Relaxed crystal structures

AsI3 (R-3), relaxed in HSE06+D3:
{"group": "R-3", "cell": {"a": 7.036, "c": 19.963}, "sites": [["As", "6c", 0, 0, 0.183], ["I", "18f", 0.0018, 0.3251, 0.7485]]}

LuI3 (R-3), relaxed in HSE06+D3:
{"group": "R-3", "cell": {"a": 7.259, "c": 20.228}, "sites": [["Lu", "6c", 0, 0, 0.1663], ["I", "18f", 0.0035, 0.3325, 0.7484]]}

LuCl3 (R-3), relaxed in HSE06+D3:
{"group": "R-3", "cell": {"a": 6.636, "c": 17.568}, "sites": [["Lu", "6c", 0, 0, 0.1666], ["Cl", "18f", 0.0218, 0.3329, 0.751]]}

LuF3 (R-3), relaxed in HSE06+D3:
{"group": "R-3", "cell": {"a": 5.975, "c": 13.527}, "sites": [["Lu", "6c", 0, 0, 0.1734], ["F", "18f", 0.0559, 0.3418, 0.7538]]}

SbF3 (R-3), relaxed in HSE06+D3:
{"group": "R-3", "cell": {"a": 6.281, "c": 12.033}, "sites": [["Sb", "6c", 0, 0, 0.2034], ["F", "18f", 0.2335, -0.0251, 0.1041]]}

BiF3 (R-3), relaxed in HSE06+D3:
{"group": "R-3", "cell": {"a": 6.132, "c": 11.434}, "sites": [["Bi", "6c", 0, 0, 0.2181], ["F", "18f", 0.2555, -0.0243, 0.097]]}
